Relaxed crystal structures

Lu6WO12 (R-3), relaxed in r2SCAN:
{"group": "R-3", "cell": {"a": 9.601, "c": 9.118}, "sites": [["Lu", "18f", 0.0395, 0.2535, 0.6422], ["W", "3a", 0, 0, 0], ["O", "18f", 0.0301, 0.2209, 0.3981], ["O", "18f", 0.0338, 0.1836, 0.8852]]}

Lu2ZrO5 (Cmcm), relaxed in r2SCAN:
{"group": "Cmcm", "cell": {"a": 4.059, "b": 10.937, "c": 10.772}, "sites": [["Lu", "8f", 0, 0.1397, 0.0641], ["Zr", "4c", 0, 0.8201, 0.25], ["O", "4c", 0, 0.2556, 0.25], ["O", "8f", 0, 0.0481, 0.6182], ["O", "8f", 0, 0.2948, 0.5828]]}

LuMoO4 (C2/c), relaxed in r2SCAN:
{"group": "C2/c", "cell": {"a": 6.884, "b": 10.849, "c": 5.022, "beta": 131.4}, "sites": [["Lu", "4e", 0, 0.1314, 0.25], ["Mo", "4e", 0, 0.6018, 0.25], ["O", "8f", 0.1498, 0.2925, 0.6421], ["O", "8f", 0.2474, 0.4663, 0.2112]]}

LuMoO4 (P-1), relaxed in r2SCAN:
{"group": "P-1", "cell": {"a": 5.105, "b": 5.502, "c": 5.503, "alpha": 81.29, "beta": 101.06, "gamma": 93.11}, "sites": [["Lu", "2i", 0.4658, 0.6998, 0.1998], ["Mo", "2i", -0.0269, 0.1726, 0.308], ["O", "2i", 0.1994, 0.8575, 0.4165], ["O", "2i", 0.2389, 0.0115, 0.92], ["O", "2i", 0.2792, 0.3504, 0.3939], ["O", "2i", 0.7546, 0.4447, 0.1336]]}

ScMoO4 (P-1), relaxed in r2SCAN:
{"group": "P-1", "cell": {"a": 4.822, "b": 5.593, "c": 5.121, "alpha": 88.34, "beta": 94.72, "gamma": 91.39}, "sites": [["Sc", "2i", 0.5099, 0.6606, 0.232], ["Mo", "2i", -0.0178, 0.1386, 0.2837], ["O", "2i", 0.2459, 0.8703, 0.4273], ["O", "2i", 0.2019, 0.1089, 0.9209], ["O", "2i", 0.2511, 0.3586, 0.3913], ["O", "2i", 0.7282, 0.3725, 0.1087]]}

LuMoO4 (C2/c), relaxed in r2SCAN0:
{"group": "C2/c", "cell": {"a": 6.861, "b": 10.801, "c": 4.995, "beta": 131.31}, "sites": [["Lu", "4e", 0, 0.1317, 0.25], ["Mo", "4e", 0, 0.6014, 0.25], ["O", "8f", 0.1495, 0.2933, 0.6435], ["O", "8f", 0.2453, 0.4663, 0.2093]]}

Ba3Lu2O6 (I4/mmm), relaxed in r2SCAN:
{"group": "I4/mmm", "cell": {"a": 4.296, "c": 21.443}, "sites": [["Ba", "2a", 0, 0, 0], ["Ba", "4e", 0, 0, 0.1825], ["Lu", "4e", 0, 0, 0.3982], ["O", "4e", 0, 0, 0.3021], ["O", "8g", 0, 0.5, 0.0838]]}

Ba3Lu2O6 (I4/mmm), relaxed in PBEsol:
{"group": "I4/mmm", "cell": {"a": 4.27, "c": 21.196}, "sites": [["Ba", "2a", 0, 0, 0], ["Ba", "4e", 0, 0, 0.1822], ["Lu", "4e", 0, 0, 0.3984], ["O", "4e", 0, 0, 0.3015], ["O", "8g", 0, 0.5, 0.0834]]}

Lu2ZrO5 (C2/c), relaxed in r2SCAN:
{"group": "C2/c", "cell": {"a": 11.423, "b": 5.473, "c": 7.584, "beta": 112.54}, "sites": [["Lu", "8f", 0.1373, 0.5017, 0.2408], ["Zr", "4a", 0, 0, 0], ["O", "4e", 0, 0.8118, 0.25], ["O", "8f", 0.1782, 0.1527, 0.1491], ["O", "8f", 0.0755, 0.6687, -0.0475]]}

Lu2ZrO5 (P-1), relaxed in r2SCAN:
{"group": "P-1", "cell": {"a": 6.38, "b": 7.421, "c": 9.573, "alpha": 67.7, "beta": 89.95, "gamma": 90.28}, "sites": [["Zr", "1a", 0, 0, 0], ["Zr", "1c", 0, 0.5, 0], ["Zr", "2i", 0.1778, 0.4153, 0.6487], ["Lu", "2i", 0.8446, 0.0512, 0.3397], ["Lu", "2i", 0.6447, 0.1439, 0.6879], ["Lu", "2i", 0.5411, 0.2543, 0.0085], ["Lu", "2i", 0.3106, 0.3341, 0.3163], ["O", "2i", 0.9641, 0.4078, 0.2492], ["O", "2i", 0.8244, 0.4161, 0.5709], ["O", "2i", 0.6949, 0.5635, 0.942], ["O", "2i", 0.5352, 0.5999, 0.2423], ["O", "2i", 0.1083, 0.7783, 0.9429], ["O", "2i", 0.9451, 0.8487, 0.2273], ["O", "2i", 0.8256, -0.0192, 0.5874], ["O", "2i", 0.6845, 1.0017, 0.9317], ["O", "2i", 0.5385, 0.1521, 0.2568], ["O", "2i", 0.3517, 0.2275, 0.5618]]}
